Relaxed surfaces of Bi2Si3O9 (P63/m)

Miller indices refer to the conventional cell with roughly a = 6.8 Å, c = 9.7 Å. A slab's termination, or an adsorbate's site, needn't be the most stable one. Unless it was free, the lattice is the bulk crystal's, which may come from another functional.

A (10-10) slab (8 Bi, 36 O and 12 Si atoms), relaxed in r2SCAN:
56
Lattice="6.8435 0 0 0 9.5099 0 0 0 25.3117" pbc="T T F"
O 2.166 1.005 7.358
O 2.166 3.75 7.358
O 5.357 5.812 7.69
O 5.357 8.452 7.69
Bi 0.055 0.374 7.984
Si 2.632 2.377 8.026
Bi 0.055 4.381 7.984
O 3.084 7.132 8.255
Si 4.735 7.132 8.348
O 4.245 2.377 8.535
O 0.955 5.781 9.272
Si 1.862 7.132 9.304
O 0.955 8.484 9.272
O 1.781 2.377 9.498
Si 5.006 2.377 9.978
O 4.997 7.132 10.015
O 5.968 1.052 10.075
O 5.968 3.703 10.075
O 2.457 7.132 10.84
Si 2.229 2.377 11.035
O 3.876 2.377 11.16
Si 4.011 7.132 11.314
Bi 0.002 4.994 11.712
Bi 0.002 9.27 11.712
O 1.751 1.036 11.802
O 1.751 3.719 11.802
O 4.364 5.795 12.166
O 4.364 8.47 12.166
O 5.901 1.04 13.146
O 5.901 3.715 13.146
O 1.671 5.791 13.51
O 1.671 8.474 13.51
Bi 3.42 0.239 13.6
Bi 3.42 4.516 13.6
Si 6.255 2.377 13.998
O 6.389 7.132 14.151
Si 1.192 7.132 14.276
O 0.965 2.377 14.472
O 4.298 5.807 15.237
O 4.298 8.458 15.237
O 5.268 2.377 15.297
Si 5.26 7.132 15.334
O 1.641 7.132 15.814
O 2.466 1.026 16.04
Si 1.56 2.377 16.008
O 2.466 3.729 16.04
O 6.02 7.132 16.776
Si 5.53 2.377 16.963
O 0.337 2.377 17.057
Bi 3.367 5.129 17.327
Si 0.79 7.132 17.285
Bi 3.367 9.136 17.327
O 4.909 1.057 17.622
O 4.909 3.697 17.622
O 1.256 5.76 17.954
O 1.256 8.505 17.954
